Relaxed structures: P21/c Ba2TiO4(001) on Pnnm Bi2O2S(110)

2 cells of Ba2TiO4(001) on 2 of Bi2O2S(110), with [010] along [001]; the film is strained by +2.8% and +0.2% in the plane and −0.9% along its normal. The learned potential PET-MAD placed the film on the substrate, for up to three pairs of terminations. DFT then relaxed up to 6 Å on each side of the interface, with the rest of the substrate held and the rest of the film rigid, and the same atoms of each slab alone.

The interface (32 Ba, 48 Bi, 112 O, 24 S and 16 Ti atoms), relaxed in r2SCAN+rVV10:
232
Lattice="7.6712 0 0 0 12.5341 0 0 0 56" pbc="T T F"
Bi 3.686 1.405 6.929
Bi 7.522 1.405 6.929
O 1.915 2.753 7.006
O 5.75 2.753 7.006
Bi 1.888 7.724 7.218
Bi 5.724 7.724 7.218
O 3.83 8.953 7.409
O 7.666 8.953 7.409
S 1.978 12.228 8.145
S 5.813 12.228 8.145
S 0.011 5.869 8.267
S 3.847 5.869 8.267
O 3.829 2.366 8.853
O 7.665 2.366 8.853
Bi 1.893 3.642 8.967
Bi 5.729 3.642 8.967
O 1.914 8.573 9.201
O 5.75 8.573 9.201
Bi 3.821 9.74 9.479
Bi 7.657 9.74 9.479
Bi 3.815 0.638 10.415
Bi 7.65 0.638 10.415
O 1.919 1.939 10.744
O 5.755 1.939 10.744
Bi 1.913 6.81 10.869
Bi 5.748 6.81 10.869
O 3.833 8.129 11.088
O 7.669 8.129 11.088
S 0 4.781 11.841
S 3.836 4.781 11.841
S 1.918 11.048 11.841
S 5.753 11.048 11.841
O 0 1.408 12.546
O 3.836 1.408 12.546
Bi 1.918 2.656 12.856
Bi 5.753 2.656 12.856
O 1.918 7.537 12.971
O 5.753 7.537 12.971
Bi 0 8.729 13.454
Bi 3.836 8.729 13.454
Bi 0 12.172 13.91
Bi 3.836 12.172 13.91
O 1.918 0.83 14.393
O 5.753 0.83 14.393
Bi 1.918 5.71 14.508
Bi 5.753 5.71 14.508
O 0 6.959 14.818
O 3.836 6.959 14.818
S 0 3.586 15.523
S 3.836 3.586 15.523
S 1.918 9.853 15.523
S 5.753 9.853 15.523
O 0 0.213 16.227
O 3.836 0.213 16.227
Bi 1.918 1.461 16.537
Bi 5.753 1.461 16.537
O 1.918 6.342 16.652
O 5.753 6.342 16.652
Bi 0 7.534 17.135
Bi 3.836 7.534 17.135
Bi 0 10.976 17.592
Bi 3.836 10.976 17.592
O 1.918 12.168 18.074
O 5.753 12.168 18.074
Bi 1.918 4.515 18.19
Bi 5.753 4.515 18.19
O 0 5.763 18.499
O 3.836 5.763 18.499
S 0 2.39 19.204
S 3.836 2.39 19.204
S 1.918 8.658 19.204
S 5.753 8.658 19.204
O 0 11.552 19.909
O 3.836 11.552 19.909
Bi 1.918 0.266 20.218
Bi 5.753 0.266 20.218
O 1.918 5.146 20.334
O 5.753 5.146 20.334
Bi 0 6.338 20.817
Bi 3.836 6.338 20.817
Bi 0 9.781 21.273
Bi 3.836 9.781 21.273
O 1.918 10.973 21.756
O 5.753 10.973 21.756
Bi 1.918 3.32 21.871
Bi 5.753 3.32 21.871
O 0 4.568 22.181
O 3.836 4.568 22.181
S 3.834 1.199 22.836
S 7.649 1.192 22.815
S 1.901 7.351 22.916
S 5.734 7.385 22.901
O 3.804 10.388 23.637
O 7.645 10.393 23.625
Bi 1.893 11.727 23.827
Bi 5.718 11.66 23.873
O 1.961 4.048 23.963
O 5.762 3.992 24.022
Bi 0.145 5.331 24.308
Bi 3.831 5.266 24.338
Bi 3.773 8.741 25.202
Bi 7.621 8.764 25.177
O 5.704 9.844 25.491
O 1.851 9.943 25.494
Bi 5.82 2.453 25.692
Bi 2.084 2.21 25.934
O 0.096 3.606 25.856
O 3.907 3.585 25.995
S 0.039 0.055 26.462
S 3.752 0.069 26.549
S 1.93 6.296 26.583
S 5.814 6.409 26.608
O 3.706 9.445 27.323
O 7.635 9.377 27.364
Bi 1.834 10.828 27.444
O 5.977 3.28 27.746
Bi 5.61 10.483 27.665
Bi 0.294 4.467 27.814
O 1.708 2.859 27.985
Bi 4.39 4.847 27.967
Ba 0.02 7.52 29.32
Ba 7.504 1.183 29.492
O 5.506 9.038 29.702
O 5.636 5.468 29.806
O 5.822 11.851 30.012
O 5.124 2.498 30.454
O 2.232 0.153 30.709
O 2.312 6.301 30.662
O 0.126 3.548 30.791
Ti 6.037 3.98 30.843
O 0.37 9.882 30.8
Ti 6.278 10.29 30.765
Ba 2.678 3.618 30.862
Ba 2.894 10.117 30.901
O 7.624 7.205 32.114
Ba 5.081 7.01 32.164
Ba 5.036 0.611 32.297
O 7.588 0.847 32.319
Ti 1.686 6.721 32.29
Ti 1.666 0.455 32.376
O 5.386 10.23 32.36
O 5.414 4.4 32.487
O 2.604 8.228 32.866
O 2.556 1.963 32.972
O 1.991 5.288 33.413
O 2.13 11.5 33.372
Ba 0.132 9.583 33.65
Ba 0.082 3.368 33.668
O 5.883 1.726 34.745
Ba 3.929 3.627 34.659
O 5.883 7.994 34.745
Ba 3.929 9.894 34.659
O 6.458 5.052 35.313
O 6.458 11.319 35.313
Ba 1.325 0.166 35.949
Ti 5.623 0.32 35.874
Ba 1.325 6.433 35.949
Ti 5.623 6.587 35.874
O 1.481 2.88 35.981
O 1.481 9.148 35.981
O 3.865 0.033 36.075
O 3.865 6.3 36.075
O 3.996 3.544 37.406
O 3.996 9.811 37.406
O 6.378 0.683 37.502
Ba 6.539 3.402 37.527
O 6.378 6.95 37.502
Ba 6.539 9.669 37.527
Ti 2.239 3.249 37.605
Ti 2.239 9.516 37.605
O 1.398 4.782 38.167
O 1.398 11.049 38.167
O 1.979 1.844 38.736
O 1.979 8.111 38.736
Ba 3.933 6.205 38.818
Ba 3.933 12.472 38.818
Ba 0.104 0.212 39.849
Ba 0.104 6.479 39.849
O 5.735 4.578 39.973
O 5.735 10.845 39.973
O 5.296 1.619 40.488
O 5.296 7.886 40.488
Ti 6.079 3.159 41.072
Ti 6.079 9.426 41.072
O 0.166 2.831 41.246
Ba 2.708 2.994 41.162
O 2.531 5.686 41.152
O 0.166 9.098 41.246
Ba 2.708 9.261 41.162
O 2.531 11.953 41.152
O 0.026 0.098 42.613
O 0.026 6.365 42.613
O 5.337 3.509 42.707
Ba 5.153 6.192 42.698
O 5.337 9.776 42.707
Ba 5.153 12.459 42.698
Ti 1.783 6.029 42.786
Ti 1.783 12.296 42.786
O 2.56 1.299 43.38
O 2.56 7.566 43.38
O 2.126 4.606 43.882
O 2.126 10.873 43.882
Ba 0.086 2.706 44.008
Ba 0.086 8.973 44.008
Ba 3.917 2.988 45.041
Ba 3.917 9.255 45.041
O 5.927 1.066 45.297
O 5.927 7.333 45.297
O 6.411 4.354 45.779
O 6.411 10.621 45.779
O 1.583 2.243 46.266
Ti 5.504 5.865 46.322
O 1.583 8.51 46.266
Ti 5.504 12.132 46.322
O 3.744 5.482 46.409
Ba 1.191 5.743 46.431
O 3.744 11.749 46.409
Ba 1.191 12.011 46.431
Ba 6.643 2.563 47.834
Ba 6.643 8.83 47.834
Ti 2.306 2.435 47.949
Ti 2.306 8.702 47.949
O 4.093 2.868 47.99
O 6.01 6.23 47.999
O 4.093 9.135 47.99
O 6.01 12.498 47.999
O 1.432 3.886 48.567
O 1.432 10.154 48.567
O 1.89 0.847 48.679
O 1.89 7.114 48.679
Ba 3.626 5.37 49.065
Ba 3.626 11.637 49.065

The strained slab of P21/c Ba2TiO4(001) alone (32 Ba, 64 O and 16 Ti atoms), relaxed in r2SCAN+rVV10:
112
Lattice="7.6712 0 0 0 12.5341 0 0 0 33.6" pbc="T T F"
Ba 7.461 0.998 7.086
Ba 7.46 7.265 7.086
O 5.712 5.52 7.436
O 5.712 11.787 7.436
O 5.258 2.477 7.588
O 5.257 8.745 7.588
O 2.165 0.157 8.13
O 2.164 6.425 8.13
O 0.238 3.503 8.159
Ti 6.127 3.939 8.193
O 0.238 9.77 8.159
Ti 6.127 10.207 8.192
Ba 2.804 3.818 8.348
Ba 2.804 10.084 8.347
Ba 5.017 0.636 9.71
O 7.579 0.874 9.729
Ba 5.017 6.902 9.711
O 7.579 7.141 9.729
Ti 1.67 0.503 9.814
Ti 1.669 6.77 9.813
O 5.409 4.145 9.875
O 5.408 10.413 9.875
O 2.565 2.014 10.371
O 2.564 8.281 10.371
O 2.107 5.287 10.815
O 2.107 11.554 10.816
Ba 0.073 3.383 11.101
Ba 0.073 9.65 11.101
Ba 3.927 3.651 12.123
Ba 3.927 9.918 12.123
O 5.881 1.75 12.209
O 5.881 8.018 12.209
O 6.455 5.076 12.777
O 6.455 11.343 12.777
Ti 5.621 0.344 13.338
Ti 5.621 6.611 13.338
Ba 1.323 0.19 13.413
O 1.479 2.905 13.445
Ba 1.323 6.457 13.413
O 1.479 9.171 13.445
O 3.863 0.057 13.539
O 3.863 6.324 13.539
O 3.994 3.568 14.87
O 3.994 9.835 14.87
O 6.376 0.707 14.966
Ba 6.537 3.426 14.991
O 6.376 6.974 14.966
Ba 6.537 9.693 14.991
Ti 2.236 3.273 15.07
Ti 2.236 9.54 15.07
O 1.396 4.806 15.631
O 1.396 11.073 15.631
O 1.977 1.868 16.201
O 1.977 8.135 16.201
Ba 3.931 6.229 16.282
Ba 3.931 12.496 16.282
Ba 0.102 0.236 17.313
Ba 0.102 6.503 17.313
O 5.733 4.602 17.437
O 5.733 10.869 17.437
O 5.294 1.643 17.952
O 5.294 7.91 17.952
Ti 6.077 3.183 18.536
Ti 6.077 9.45 18.536
Ba 2.706 3.018 18.627
O 2.529 5.71 18.616
Ba 2.706 9.285 18.627
O 2.529 11.977 18.616
O 0.164 2.855 18.71
O 0.164 9.122 18.71
O 0.024 0.122 20.078
O 0.024 6.389 20.078
O 5.335 3.533 20.172
Ba 5.151 6.216 20.163
O 5.335 9.8 20.172
Ba 5.151 12.483 20.163
Ti 1.781 6.053 20.25
Ti 1.781 12.32 20.25
O 2.558 1.323 20.844
O 2.558 7.59 20.844
O 2.124 4.63 21.346
O 2.124 10.898 21.346
Ba 0.084 2.73 21.473
Ba 0.084 8.998 21.473
Ba 3.915 3.012 22.505
Ba 3.915 9.279 22.505
O 5.924 1.09 22.761
O 5.924 7.357 22.761
O 6.409 4.378 23.244
O 6.409 10.645 23.244
O 1.581 2.267 23.731
O 1.581 8.534 23.731
Ti 5.502 5.889 23.787
Ti 5.502 12.156 23.787
O 3.742 5.506 23.874
Ba 1.189 5.767 23.895
O 3.742 11.773 23.874
Ba 1.189 12.034 23.895
Ba 6.64 2.587 25.298
Ba 6.64 8.854 25.298
Ti 2.304 2.459 25.414
Ti 2.304 8.726 25.414
O 4.091 2.892 25.454
O 6.008 6.254 25.463
O 4.091 9.159 25.454
O 6.008 12.521 25.463
O 1.43 3.91 26.032
O 1.43 10.178 26.032
O 1.888 0.87 26.143
O 1.888 7.138 26.143
Ba 3.624 5.394 26.529
Ba 3.624 11.661 26.529
